Relaxed surfaces of WNP (Pnma)

Miller indices refer to the conventional cell with roughly a = 8.8 Å, b = 3.1 Å, c = 5.3 Å. A slab's termination, or an adsorbate's site, needn't be the most stable one. Unless it was free, the lattice is the bulk crystal's, which may come from another functional.

A (100) slab (8 N, 8 P and 8 W atoms), relaxed in r2SCAN:
24
Lattice="3.0893 0 0 0 5.4571 0 0 0 31.1602" pbc="T T F"
P 2.317 4.058 7.251
N 0.772 1.327 8.068
W 2.317 2.26 8.928
W 0.772 4.981 8.923
N 2.317 4.048 10.075
P 0.772 1.334 10.563
P 2.317 4.11 11.766
N 0.772 1.41 12.254
W 2.317 0.47 13.396
W 0.772 3.203 13.351
N 2.317 4.137 14.504
P 0.772 1.386 14.967
P 2.317 4.071 16.193
N 0.772 1.32 16.656
W 2.317 2.254 17.809
W 0.772 4.987 17.764
N 2.317 4.047 18.906
P 0.772 1.348 19.394
P 2.317 4.123 20.597
N 0.772 1.409 21.085
W 2.317 0.477 22.237
W 0.772 3.197 22.232
N 2.317 4.13 23.092
P 0.772 1.4 23.909
